Relaxed point defects in AlSnCuS4 (P4122)

Each is one defect in a periodic cell, named by the atoms that it adds and removes. Nearby atoms may have rearranged, and its site needn't be the most stable one. Unless it was free, the lattice is the bulk crystal's, which may come from another functional.

Cu in place of one S atom (Al8Cu9S31Sn8, charge +3), relaxed in r2SCAN+rVV10:
56
Lattice="-7.1884 -7.1884 0 7.1884 -7.1884 0 0 -7.1884 10.1599" pbc="T T T"
S 1.686 -10.945 0.006
S 1.638 -3.761 0.022
S 5.443 -7.15 0.115
S -1.66 -7.097 0.197
Cu 1.721 -9.101 1.182
Cu -5.482 -9.024 1.224
S -0.027 -12.656 2.427
Al -1.72 -14.353 2.523
Sn -1.71 -10.777 2.531
Sn 5.306 -10.645 2.518
S -3.587 -8.996 2.514
S 3.623 -8.851 2.525
Al -1.988 -7.369 2.542
Cu 1.874 -7.103 2.51
S 3.68 -5.489 2.506
S -0.064 -16.113 2.636
S -3.44 -5.473 2.562
S -0.051 -8.769 2.658
Cu 1.82 -12.541 3.804
Cu 2.233 -5.341 4.179
S -1.744 -14.399 4.932
S -1.716 -7.182 4.911
S 1.703 -10.624 5.04
Al -0.034 -16.067 5.069
S 1.7 -14.408 5.14
S 5.484 -10.681 5.062
S -5.49 -10.622 5.085
S -1.73 -10.645 5.078
Sn -3.602 -8.892 5.121
Al -0.04 -8.906 5.092
Sn 3.608 -8.916 5.161
S 1.691 -7.222 5.2
Cu -1.905 -12.568 6.286
Cu 5.364 -12.561 6.339
S -0.002 -16.061 7.494
Al 1.699 -14.378 7.535
S -0.002 -8.882 7.496
Sn 1.663 -17.959 7.628
S -3.747 -12.653 7.601
S -0.004 -12.67 7.574
S 3.432 -12.653 7.554
Sn 1.688 -10.754 7.591
S -3.729 -16.075 7.687
S 3.445 -16.071 7.675
S 7.177 -12.663 7.735
Al 1.68 -7.171 7.668
Cu -1.791 -16.133 8.914
Cu -1.81 -8.996 8.897
Al -0.039 -12.635 9.841
S -1.716 -18.058 10.144
S -5.498 -14.354 10.06
S 1.66 -14.278 10.111
Sn -3.621 -12.676 10.136
Sn 3.607 -12.614 10.062
Al -0.03 -19.86 10.151
S -1.695 -10.919 10.158

Cu in place of one S atom (Al8Cu9S31Sn8, charge -1), relaxed in r2SCAN+rVV10:
56
Lattice="-7.1884 -7.1884 0 7.1884 -7.1884 0 0 -7.1884 10.1599" pbc="T T T"
S 1.737 -3.702 0.016
S -1.626 -7.217 0.075
S 5.454 -7.159 0.082
Sn -3.674 -5.529 0.248
Cu 1.802 -8.94 1.212
Cu -5.441 -8.981 1.301
S -0.042 -12.697 2.354
Al -1.471 -7.284 2.416
S 0.08 -5.545 2.377
Al -1.717 -14.427 2.504
Sn -1.727 -10.788 2.488
S -3.467 -8.794 2.482
S 3.663 -8.805 2.528
S -3.451 -12.649 2.556
Sn -1.861 -3.751 2.612
S 0.046 -8.991 2.659
S 7.093 -8.985 2.667
Cu -3.58 -5.703 2.839
Cu 1.855 -5.39 3.825
Cu 1.421 -12.535 4.004
S -1.675 -14.351 4.949
S -1.712 -7.164 4.863
S -5.439 -10.656 5.042
Sn -3.562 -8.907 5.046
Al -0.002 -16.103 5.056
S 1.736 -14.397 5.147
S -1.703 -10.652 5.065
S 1.747 -10.635 5.058
Al 0.023 -8.903 5.072
Sn 3.654 -8.855 5.069
S 1.728 -7.207 5.206
S 5.506 -10.572 5.266
Cu 5.38 -12.57 6.332
Cu -1.842 -12.542 6.392
S 0.089 -16.041 7.473
S 0.019 -8.909 7.456
Sn 1.769 -17.967 7.624
S -3.701 -16.067 7.635
S 3.521 -16.062 7.597
Al 1.747 -14.353 7.606
S 3.477 -12.658 7.568
Sn 1.739 -10.76 7.626
Al 1.729 -7.174 7.631
S -7.152 -12.653 7.682
S -3.707 -12.671 7.712
S 0.05 -12.641 7.704
Cu -1.738 -16.206 8.84
Cu -1.767 -9.018 8.885
S -5.623 -14.43 9.977
S 1.711 -14.327 10.002
Al -0.009 -19.851 10.074
S -1.731 -18.108 10.095
S 1.625 -18.028 10.127
Sn 3.582 -12.673 10.142
Al -0.026 -12.622 10.134
S -1.689 -10.925 10.141

Cu in place of one S atom (Al8Cu9S31Sn8, charge +2, atomic moments summing to 0.7 μB), loosely relaxed in r2SCAN+rVV10:
56
Lattice="-7.1884 -7.1884 0 7.1884 -7.1884 0 0 -7.1884 10.1599" pbc="T T T"
S 1.661 -10.928 0.006
Sn -3.626 -5.443 0.005
S 1.614 -3.746 0.025
S 5.43 -7.146 0.102
S -1.677 -7.086 0.189
Cu 1.791 -9.091 1.197
Cu -5.47 -9.001 1.224
S -0.059 -12.658 2.419
Al -1.737 -14.402 2.516
Sn -1.702 -10.778 2.525
S -3.573 -9.012 2.507
S 3.747 -8.988 2.51
Al -2.016 -7.333 2.53
S 3.671 -5.514 2.507
S -0.047 -8.75 2.649
Cu 1.923 -7.179 2.602
S -3.517 -5.512 2.553
Sn -1.57 -3.683 2.556
S -0.019 -16.023 2.668
Cu 1.766 -12.556 3.805
Cu 2.206 -5.321 4.171
S -1.766 -14.385 4.935
S -1.726 -7.17 4.903
S 1.682 -10.629 5.036
Al -0.052 -16.036 5.082
S -5.506 -10.61 5.086
S -1.74 -10.631 5.076
Sn 3.619 -8.957 5.108
Sn -3.619 -8.877 5.109
Al -0.044 -8.893 5.08
S 1.694 -14.39 5.173
S 5.486 -10.642 5.155
S 1.703 -7.23 5.178
Cu -1.913 -12.554 6.291
Cu 5.353 -12.565 6.36
S 0 -16.043 7.513
S 0 -8.863 7.483
Sn 1.656 -17.951 7.627
Al 1.7 -14.37 7.568
S -0.001 -12.664 7.57
S -3.758 -12.643 7.601
S 3.427 -12.646 7.564
Sn 1.685 -10.741 7.589
S 3.435 -16.064 7.659
S 3.448 -8.879 7.665
Al 1.697 -7.166 7.662
S -0.009 -5.477 7.731
Cu -1.82 -8.977 8.85
Cu -1.811 -16.133 8.901
Al -0.081 -12.604 9.839
S -5.495 -14.343 10.046
Al -0.039 -19.865 10.145
S -1.736 -18.06 10.135
S 1.645 -14.276 10.106
Sn 3.579 -12.615 10.08
S -1.727 -10.908 10.075

Cu in place of one Al atom (Al7Cu9S32Sn8, charge -2), loosely relaxed in r2SCAN+rVV10:
56
Lattice="-7.1884 -7.1884 0 7.1884 -7.1884 0 0 -7.1884 10.1599" pbc="T T T"
Cu 0.011 -12.666 0.018
S 1.739 -10.88 0.024
Sn -3.662 -5.484 0
S 1.717 -3.737 0.026
S 5.449 -7.195 0.131
S -1.711 -7.142 0.121
Cu -5.348 -9.003 1.246
Cu 1.849 -8.975 1.24
S -0.027 -5.473 2.425
Al -1.696 -14.345 2.511
S -0.036 -12.668 2.508
Sn -1.665 -10.802 2.49
S -3.458 -8.906 2.524
S 3.717 -8.891 2.531
Al -1.719 -7.192 2.53
Sn -1.715 -3.575 2.515
S -0.009 -16.081 2.648
S -3.481 -12.651 2.56
S -3.473 -5.468 2.572
S -0.003 -8.881 2.652
Cu 1.791 -12.566 3.842
Cu 1.802 -5.378 3.813
S -1.711 -7.223 4.946
S -1.71 -14.403 4.955
Al 0 -16.092 5.075
S -5.478 -10.654 5.071
S -1.71 -10.652 5.085
S 1.714 -10.653 5.075
S 5.478 -10.653 5.077
Sn -3.594 -8.919 5.074
Al 0.003 -8.904 5.078
Sn 3.596 -8.893 5.073
S 1.713 -14.409 5.205
S 1.712 -7.215 5.198
Cu -1.796 -12.565 6.341
Cu 5.406 -12.57 6.307
S 0.005 -16.07 7.501
S 0.011 -8.893 7.505
S 3.458 -16.094 7.624
Al 1.722 -14.379 7.621
S -3.705 -12.653 7.584
S 3.477 -12.658 7.572
Sn 1.717 -10.767 7.639
S 3.47 -8.889 7.616
Al 1.694 -7.154 7.641
S 0.035 -5.48 7.649
Sn 1.664 -17.998 7.665
S 0.03 -12.662 7.731
Cu -1.85 -16.165 8.904
Cu -1.845 -9.003 8.908
S -5.443 -14.384 10.019
S 1.715 -14.328 10.03
S -1.741 -18.064 10.133
Sn 3.664 -12.67 10.142
S -1.718 -10.926 10.129
Al 0.001 -12.657 10.158

Cu in place of one Al atom (Al7Cu9S32Sn8, charge -1, atomic moments summing to 0.8 μB), relaxed in r2SCAN+rVV10:
56
Lattice="-7.1884 -7.1884 0 7.1884 -7.1884 0 0 -7.1884 10.1599" pbc="T T T"
S 1.762 -10.862 0.025
Sn -3.634 -5.481 0.003
S 1.712 -3.728 0.014
S 5.43 -7.202 0.124
S -1.705 -7.142 0.122
Cu -5.355 -9.012 1.262
Cu 1.84 -8.968 1.262
S -0.019 -12.672 2.387
S -0.017 -5.474 2.424
Al -1.708 -14.365 2.503
Sn -1.688 -10.785 2.483
S -3.464 -8.9 2.532
S 3.721 -8.896 2.535
Al -1.713 -7.181 2.537
Sn -1.705 -3.59 2.526
S -3.473 -12.654 2.562
S -3.466 -5.468 2.572
S -0.016 -16.088 2.65
S -0.013 -8.882 2.651
Cu 1.775 -12.572 3.786
Cu 1.808 -5.377 3.813
S -1.701 -14.397 4.946
S -1.705 -7.215 4.964
Al 0.001 -16.093 5.077
S -5.484 -10.661 5.081
S -1.702 -10.661 5.071
S 1.71 -10.659 5.056
S 5.48 -10.657 5.093
Sn -3.593 -8.914 5.077
Al 0.001 -8.906 5.076
Sn 3.594 -8.89 5.075
S 1.708 -14.403 5.19
S 1.702 -7.209 5.206
Cu -1.806 -12.565 6.341
Cu 5.415 -12.569 6.365
S 0.015 -16.071 7.501
S 0.018 -8.901 7.502
S 3.465 -16.09 7.624
Al 1.715 -14.37 7.617
S -3.713 -12.654 7.592
S 3.469 -12.657 7.581
Sn 1.708 -10.779 7.623
S 3.47 -8.896 7.614
Sn 1.688 -17.975 7.667
S 0.02 -12.662 7.728
Al 1.712 -7.179 7.65
S -7.169 -12.674 7.764
Cu -1.84 -16.149 8.889
Cu -1.828 -9.006 8.892
S -5.417 -14.402 10.026
S 1.71 -14.333 10.031
S -1.772 -18.04 10.127
S -1.713 -10.917 10.137
Cu 0.002 -19.862 10.156
Al 0.002 -12.654 10.156
Sn 3.636 -12.664 10.151

Cu in place of one Sn atom (Al8Cu9S32Sn7, charge -3), relaxed in r2SCAN+rVV10:
56
Lattice="-7.1884 -7.1884 0 7.1884 -7.1884 0 0 -7.1884 10.1599" pbc="T T T"
Al 0.11 -12.666 0.01
S 1.751 -10.929 0.043
Cu -3.611 -5.552 0.003
S 1.702 -3.734 0.023
S -1.743 -7.143 0.1
S 5.49 -7.14 0.122
Cu -5.454 -8.988 1.23
Cu 1.728 -8.992 1.224
S -0.016 -12.667 2.441
Al -1.78 -7.144 2.445
S -0.032 -5.471 2.414
Sn -1.804 -3.631 2.423
Al -1.714 -14.382 2.533
Sn -1.698 -10.763 2.513
S -3.503 -8.911 2.502
S 3.678 -8.868 2.513
S -3.496 -5.474 2.458
S -3.464 -12.657 2.568
S -0.061 -16.109 2.659
S -0.041 -8.864 2.662
Cu 1.869 -12.569 3.811
Cu 1.797 -5.384 3.804
S -1.715 -7.206 4.934
S -1.702 -14.407 4.959
Al 0.001 -16.133 5.075
S -5.469 -10.666 5.083
S -1.706 -10.657 5.089
S 1.707 -10.66 5.054
S 5.472 -10.665 5.063
Sn -3.595 -8.906 5.069
Al 0.002 -8.881 5.074
Sn 3.596 -8.908 5.081
S 1.702 -14.407 5.191
S 1.718 -7.206 5.213
Cu -1.867 -12.569 6.336
Cu 5.393 -12.568 6.343
S 0.064 -16.109 7.491
S 0.044 -8.865 7.486
S -3.682 -16.098 7.648
S 3.513 -16.058 7.634
Al 1.717 -14.382 7.617
S 3.467 -12.657 7.58
Sn 1.702 -10.763 7.631
Sn 1.809 -18.01 7.719
Al -5.406 -14.333 7.701
S -7.156 -12.66 7.732
S -3.689 -12.665 7.688
S 0.02 -12.664 7.705
Cu -1.731 -16.173 8.92
Cu -1.727 -8.986 8.92
S -5.452 -14.338 10.046
S 1.697 -14.331 10.026
S -1.702 -18.114 10.122
Al -0.111 -12.664 10.135
S -1.739 -10.92 10.104
Sn 3.593 -12.666 10.154

Cu in place of one Sn atom (Al8Cu9S32Sn7, charge -2, atomic moments summing to 0.8 μB), relaxed in r2SCAN+rVV10:
56
Lattice="-7.1884 -7.1884 0 7.1884 -7.1884 0 0 -7.1884 10.1599" pbc="T T T"
Al 0.105 -12.688 0.006
S 1.824 -10.991 0.042
Cu -3.609 -5.493 0.017
S 1.706 -3.733 0.011
S -1.826 -7.081 0.099
S 5.486 -7.142 0.12
Cu -5.445 -8.988 1.231
Cu 1.771 -9.035 1.215
S -0.019 -12.667 2.438
S -0.032 -5.476 2.411
Al -1.71 -14.385 2.537
Sn -1.703 -10.766 2.518
S -3.503 -8.909 2.505
S 3.688 -8.875 2.516
Al -1.783 -7.138 2.477
S -3.482 -5.469 2.51
Sn -1.782 -3.625 2.451
S -3.464 -12.655 2.559
S -0.041 -8.876 2.633
S -0.05 -16.109 2.662
Cu 1.856 -12.576 3.806
Cu 1.801 -5.382 3.798
S -1.707 -7.209 4.943
S -1.701 -14.41 4.963
S 1.701 -10.659 5.041
Al -0.002 -16.13 5.081
S -5.469 -10.663 5.075
S -1.702 -10.657 5.093
S 5.472 -10.666 5.074
Sn -3.593 -8.897 5.068
Al 0.006 -8.879 5.066
Sn 3.595 -8.905 5.081
S 1.699 -14.41 5.193
S 1.717 -7.207 5.202
Cu -1.858 -12.569 6.34
Cu 5.39 -12.569 6.351
S 0.055 -16.111 7.511
S 0.041 -8.877 7.483
S -3.682 -16.1 7.642
S 3.502 -16.072 7.633
Al 1.711 -14.386 7.617
S -3.697 -12.667 7.648
S 3.465 -12.66 7.589
Sn 1.706 -10.762 7.613
Al -5.413 -14.341 7.686
S -7.155 -12.661 7.735
S 0.021 -12.658 7.71
Sn -5.389 -10.831 7.68
Cu -1.763 -16.133 8.937
Cu -1.744 -8.985 8.908
S -5.455 -14.352 10.035
S 1.679 -14.345 10.027
S -1.687 -18.1 10.132
Al -0.103 -12.645 10.14
S -1.73 -10.904 10.116
Sn 3.591 -12.668 10.151

Al in place of one S atom (Al9Cu8S31Sn8, charge +1), loosely relaxed in r2SCAN+rVV10:
56
Lattice="-7.1884 -7.1884 0 7.1884 -7.1884 0 0 -7.1884 10.1599" pbc="T T T"
Al 0.003 -12.666 0.002
S 1.689 -10.872 0.014
Sn 3.586 -5.509 0.032
S 1.733 -3.724 0.039
S -1.666 -7.226 0.052
S 5.473 -7.173 0.127
Sn -3.648 -5.536 0.104
Cu 1.834 -8.974 1.219
Cu -5.388 -9.005 1.303
S 0.053 -5.584 2.327
Sn -1.739 -3.575 2.32
S 0.01 -12.691 2.432
Al -1.423 -7.381 2.359
Sn -1.713 -10.815 2.523
S -3.42 -8.822 2.474
S 3.672 -8.777 2.549
Al -1.709 -14.384 2.551
S -3.454 -12.649 2.592
S -0.049 -16.135 2.681
S 0.083 -9.027 2.687
Cu 1.815 -5.406 3.799
Cu 1.761 -12.565 3.889
Al 4.166 -12.261 4.103
S -1.792 -7.067 4.808
S -1.684 -14.386 4.98
Sn -3.643 -8.924 5.019
Al -0.018 -16.127 5.067
S -5.508 -10.685 5.051
S 1.738 -10.662 5.081
S -1.722 -10.609 5.09
Al 0.049 -8.95 5.086
Sn 3.583 -8.797 5.09
S 1.684 -14.416 5.161
S 1.658 -7.19 5.222
S 5.348 -10.643 5.37
Cu -1.823 -12.535 6.383
Cu 5.378 -12.617 6.516
S 0.043 -16.079 7.48
S 0.009 -8.911 7.471
Sn 1.744 -17.973 7.63
S 3.49 -16.072 7.578
Al 1.72 -14.387 7.612
S 3.444 -12.693 7.627
S -3.711 -12.682 7.677
S 0.049 -12.659 7.703
Sn 1.732 -10.773 7.667
S 3.45 -8.878 7.657
Al 1.71 -7.193 7.658
S -7.143 -12.678 7.763
Cu -1.773 -16.235 8.853
Cu -1.799 -8.971 8.852
S -5.568 -14.413 10.049
S 1.71 -14.374 10.005
S -1.685 -10.931 10.015
S -1.715 -18.121 10.133
Al 0.02 -12.675 10.11

Al in place of one S atom (Al9Cu8S31Sn8, charge +3), relaxed in r2SCAN+rVV10:
56
Lattice="-7.1884 -7.1884 0 7.1884 -7.1884 0 0 -7.1884 10.1599" pbc="T T T"
Al -0.013 -12.645 0.001
S 1.685 -10.879 0.043
S -1.716 -10.85 0.003
S 1.663 -7.094 0.028
S 1.646 -3.743 0.016
S 5.45 -7.129 0.126
S -1.675 -7.084 0.181
Cu -5.449 -9.009 1.224
Cu 1.827 -9.009 1.321
Al 0.846 -6.527 2.242
S -0.028 -12.659 2.426
Al -1.718 -14.405 2.531
Sn -1.746 -10.825 2.544
S -3.552 -8.993 2.51
S 3.747 -8.942 2.535
Al -2.016 -7.292 2.549
S 3.701 -5.498 2.538
S -3.471 -5.455 2.562
Sn -1.682 -3.598 2.56
S -0.009 -16.1 2.651
S -0.019 -8.765 2.679
Cu 1.79 -12.502 3.811
Cu 2.052 -5.37 4.024
S -1.72 -14.396 4.943
S -1.722 -7.171 4.915
S 1.701 -10.604 5.049
Al -0.018 -16.075 5.079
S 1.712 -14.398 5.106
S 5.505 -10.679 5.109
S -5.482 -10.634 5.092
S -1.706 -10.623 5.079
Sn -3.6 -8.9 5.118
Al -0.018 -8.865 5.132
Sn 3.624 -8.913 5.105
S 1.715 -7.204 5.236
Cu -1.88 -12.551 6.284
Cu 5.362 -12.568 6.366
S 0.018 -16.031 7.507
Al 1.699 -14.342 7.453
S 0.01 -8.864 7.522
Sn 1.676 -17.938 7.65
S 0.013 -12.653 7.589
S 3.429 -12.652 7.578
S -3.725 -12.615 7.615
Sn 1.715 -10.727 7.595
S -3.714 -16.069 7.661
S 3.431 -16.029 7.675
Al 1.713 -7.148 7.672
S 0.005 -19.83 7.753
Cu -1.8 -16.125 8.899
Cu -1.829 -8.943 8.877
Al -0.1 -12.553 9.853
S -5.478 -14.329 10.065
Sn 3.616 -12.6 10.096
S -1.713 -10.872 10.148
Sn -3.633 -12.611 10.156

Al in place of one S atom (Al9Cu8S31Sn8, charge +5), loosely relaxed in r2SCAN+rVV10:
56
Lattice="-7.1884 -7.1884 0 7.1884 -7.1884 0 0 -7.1884 10.1599" pbc="T T T"
S 1.78 -10.939 0.033
S -1.722 -7.158 0.097
S 5.482 -7.167 0.086
Sn 3.605 -5.486 0.147
S 1.737 -3.724 0.06
Cu -5.303 -8.981 1.248
Cu 1.891 -9.014 1.232
S -0.069 -12.678 2.352
Al -1.519 -7.372 2.433
S -0.107 -5.485 2.397
Sn -1.544 -3.441 2.403
Al -1.719 -14.374 2.499
Sn -1.713 -10.775 2.472
S 3.753 -8.931 2.5
S -3.431 -8.843 2.504
S -3.483 -12.662 2.639
S 0.065 -16.034 2.66
S 0.081 -8.966 2.672
Cu 1.719 -5.379 3.775
Cu 1.332 -12.574 3.989
S -1.914 -7.064 4.826
S -1.642 -14.424 4.935
S 5.242 -10.883 4.964
S -5.549 -10.653 5.04
Sn -3.567 -9.06 5.04
Sn 3.612 -8.801 5.049
Al 0.077 -16.028 5.066
S -1.634 -10.653 5.051
S 1.822 -10.731 5.062
Al 0.019 -8.918 5.071
S 1.835 -14.353 5.179
S 1.66 -7.224 5.155
Al 3.5 -12.521 5.265
Cu -1.693 -12.572 6.312
Cu 5.598 -12.662 6.501
S -3.679 -12.648 7.441
S 0.013 -16.072 7.452
S 0 -8.874 7.459
Sn 1.725 -17.929 7.615
S 3.48 -16.078 7.575
S 3.501 -12.645 7.56
S 3.481 -8.907 7.585
Al 1.75 -7.201 7.583
Al 1.73 -14.392 7.674
S 0.084 -12.657 7.718
Sn 1.686 -10.716 7.724
S -7.048 -12.668 7.768
Cu -1.826 -8.993 8.85
Cu -1.822 -16.189 8.856
Sn -3.563 -12.678 9.882
S -5.426 -14.357 10.03
S 1.741 -14.355 10.046
Al 0.027 -19.864 10.124
S -1.714 -18.107 10.1
Al 0.023 -12.669 10.122
S -1.718 -10.91 10.084

Al in place of one S atom (Al9Cu8S31Sn8, charge -1), loosely relaxed in r2SCAN+rVV10:
56
Lattice="-7.1884 -7.1884 0 7.1884 -7.1884 0 0 -7.1884 10.1599" pbc="T T T"
S -1.603 -7.255 0.043
Sn 3.587 -5.504 0.013
S 1.748 -3.728 0.036
S 5.462 -7.159 0.136
Sn -3.689 -5.512 0.388
Cu 1.815 -8.939 1.232
Cu -5.398 -9.016 1.309
Sn -1.738 -3.595 2.21
Al -1.39 -7.399 2.309
S 0.083 -5.604 2.3
S 0.025 -12.696 2.434
S -3.404 -8.836 2.445
Sn -1.701 -10.833 2.534
S 3.669 -8.786 2.537
Al -1.709 -14.39 2.558
S -3.451 -12.654 2.591
S -0.052 -16.137 2.687
S 0.096 -9.047 2.71
Cu 1.818 -5.411 3.8
Cu 1.755 -12.554 3.955
Al 4.139 -12.273 4.001
S -1.744 -7.077 4.805
S -1.696 -14.399 4.986
Sn -3.637 -8.894 5.008
Al -0.026 -16.155 5.078
S -5.493 -10.689 5.052
S -1.736 -10.618 5.102
S 1.671 -10.643 5.125
Al 0.034 -8.914 5.111
Sn 3.577 -8.847 5.09
S 1.647 -14.433 5.179
S 1.691 -7.182 5.23
S 5.356 -10.673 5.319
Cu -1.868 -12.556 6.411
Cu 5.385 -12.633 6.499
S 0.04 -16.112 7.472
S 0.009 -8.84 7.473
S 3.493 -16.066 7.583
Al 1.719 -14.398 7.592
S 3.439 -12.682 7.612
Sn 1.773 -17.987 7.656
S -3.726 -16.062 7.671
Al -5.444 -14.349 7.687
S 0.048 -12.668 7.677
Sn 1.706 -10.741 7.669
S -7.142 -12.671 7.754
S -3.712 -12.678 7.758
Cu -1.76 -16.271 8.849
Cu -1.787 -8.894 8.827
S -1.585 -10.884 9.932
S -5.613 -14.432 10.039
S 1.727 -14.363 9.982
S -1.734 -18.133 10.135
S 1.586 -18.005 10.144
Al -0.001 -12.686 10.075
Al 0.006 -19.85 10.155

Al in place of one S atom (Al9Cu8S31Sn8, charge -3), loosely relaxed in r2SCAN+rVV10:
56
Lattice="-7.1884 -7.1884 0 7.1884 -7.1884 0 0 -7.1884 10.1599" pbc="T T T"
S 1.66 -10.918 0.034
S -1.824 -7.24 0.04
Sn -3.67 -5.464 0.007
Sn 3.525 -5.504 0.013
S 5.486 -7.184 0.158
S 1.326 -4.015 0.658
Cu -5.427 -8.996 1.294
Cu 1.832 -9.028 1.315
Al 0.469 -5.409 2.338
S 0.012 -12.621 2.392
Al -1.748 -7.182 2.418
Sn -1.677 -10.771 2.487
S -3.465 -8.922 2.468
S 3.777 -8.94 2.529
S -3.484 -5.525 2.522
Sn -1.554 -3.608 2.547
Al -1.686 -14.376 2.563
S -0.012 -8.877 2.644
S 0.051 -15.877 2.744
S -3.376 -12.696 2.656
Cu 1.807 -12.552 3.805
Cu 2.118 -5.379 4.024
S -1.675 -7.143 4.826
S -1.716 -14.378 4.964
S -5.452 -10.626 5.008
Al -0.027 -16.042 5.087
S -1.71 -10.629 5.075
S 1.698 -10.649 5.097
Al 0.003 -8.897 5.068
Sn 3.623 -8.949 5.099
Sn -3.578 -8.845 5.053
S 1.716 -14.36 5.209
S 5.489 -10.618 5.234
S 1.741 -7.232 5.185
Cu 5.385 -12.637 6.348
Cu -1.905 -12.543 6.296
S -0.068 -8.732 7.424
S 0.069 -16.057 7.489
Sn 1.727 -17.95 7.613
S 3.459 -16.048 7.641
S -3.647 -15.896 7.601
Al 1.745 -14.359 7.617
S -0.027 -12.787 7.625
S 3.52 -12.789 7.615
S -3.766 -12.655 7.57
Al 1.705 -7.179 7.587
S -7.154 -12.65 7.715
Sn 1.713 -10.712 7.756
Cu -1.754 -16.224 8.809
Cu -1.819 -8.952 8.848
Al -0.256 -12.74 9.86
S -5.518 -14.399 10.011
S -1.822 -10.952 9.973
Al -0.036 -19.868 10.137
S -1.681 -18.09 10.086
S 1.619 -14.41 10.059

Al in place of one S atom (Al9Cu8S31Sn8, charge +2, atomic moments summing to 0.7 μB), loosely relaxed in r2SCAN+rVV10:
56
Lattice="-7.1884 -7.1884 0 7.1884 -7.1884 0 0 -7.1884 10.1599" pbc="T T T"
Al 0.017 -12.669 0.017
S 1.765 -10.923 0.033
Sn 3.603 -5.503 0.037
S -1.713 -7.163 0.099
S 5.495 -7.177 0.124
S 1.732 -3.714 0.051
Cu 1.868 -9.005 1.227
Cu -5.382 -8.986 1.309
S 0.005 -12.691 2.433
Al -1.443 -7.371 2.42
S 0.012 -5.549 2.365
Sn -1.809 -3.614 2.352
Al -1.694 -14.395 2.541
Sn -1.717 -10.812 2.523
S -3.423 -8.806 2.496
S 3.69 -8.808 2.549
S -3.455 -12.658 2.588
S -0.07 -16.173 2.658
S 0.082 -9.02 2.674
Cu 1.804 -5.405 3.79
Cu 1.682 -12.571 3.949
Al 4.085 -12.349 4.196
S -1.782 -7.091 4.859
S -1.671 -14.398 4.966
S -5.515 -10.681 5.041
Sn -3.635 -8.942 5.037
Al -0.003 -16.116 5.054
S 1.74 -10.66 5.102
S -1.705 -10.614 5.083
Al 0.06 -8.962 5.086
Sn 3.592 -8.803 5.1
S 1.692 -14.428 5.185
S 1.657 -7.204 5.201
S 5.375 -10.66 5.297
Cu -1.76 -12.542 6.34
Cu 5.38 -12.585 6.516
S 0.013 -16.074 7.496
S -3.726 -12.671 7.503
S 0.006 -8.901 7.488
Sn 1.699 -17.95 7.602
S 3.473 -16.084 7.592
Al 1.713 -14.39 7.631
S 3.448 -12.688 7.639
Al 1.697 -7.202 7.628
S 0.047 -12.664 7.728
Sn 1.722 -10.772 7.681
S 3.451 -8.877 7.656
S -7.142 -12.675 7.776
Cu -1.821 -8.972 8.847
Cu -1.808 -16.191 8.884
S 1.712 -14.375 10.027
Sn -3.573 -12.673 9.964
S -1.707 -10.927 10.015
S -1.694 -18.103 10.142
S -5.464 -14.355 10.072
Al 0.04 -12.661 10.136

Al in place of one S atom (Al9Cu8S31Sn8, charge +4, atomic moments summing to 0.5 μB), loosely relaxed in r2SCAN+rVV10:
56
Lattice="-7.1884 -7.1884 0 7.1884 -7.1884 0 0 -7.1884 10.1599" pbc="T T T"
S 1.754 -10.918 0.026
S 1.742 -3.726 0.033
S -1.7 -7.169 0.102
S 5.486 -7.166 0.094
Sn 3.611 -5.488 0.105
Cu -5.324 -8.994 1.242
Cu 1.878 -8.997 1.216
S -0.058 -12.678 2.366
Al -1.518 -7.368 2.436
S -0.102 -5.485 2.397
Sn -1.593 -3.473 2.419
Al -1.714 -14.377 2.514
Sn -1.718 -10.784 2.494
S 3.74 -8.928 2.497
S -3.434 -8.835 2.496
S -3.487 -12.667 2.608
S 0.045 -16.06 2.662
S 0.078 -8.968 2.672
Cu 1.738 -5.386 3.78
Cu 1.432 -12.574 3.949
S -1.838 -7.112 4.845
S -1.665 -14.42 4.946
S 5.352 -10.786 5.01
S -5.525 -10.67 5.043
Sn -3.593 -9.026 5.041
Al 0.022 -16.092 5.081
Al 3.576 -12.527 5.105
S -1.67 -10.651 5.064
S 1.773 -10.695 5.062
Al 0.014 -8.918 5.083
Sn 3.597 -8.805 5.053
S 1.761 -14.391 5.177
S 1.666 -7.213 5.172
Cu -1.738 -12.57 6.329
Cu 5.628 -12.62 6.431
S 0.012 -16.081 7.473
S -3.677 -12.654 7.532
S 3.49 -12.647 7.471
S 0.005 -8.878 7.473
Sn 1.741 -17.936 7.619
S 3.486 -16.073 7.586
Al 1.718 -14.395 7.633
S 3.483 -8.907 7.597
Al 1.755 -7.196 7.606
S 0.07 -12.657 7.714
Sn 1.689 -10.726 7.682
S -7.061 -12.667 7.771
Cu -1.809 -16.189 8.875
Cu -1.813 -8.988 8.866
S -5.448 -14.363 10.041
S 1.742 -14.347 10.02
Sn -3.575 -12.674 10.008
Al 0.023 -19.857 10.136
S -1.718 -18.105 10.109
Al 0.021 -12.663 10.114
S -1.704 -10.896 10.088
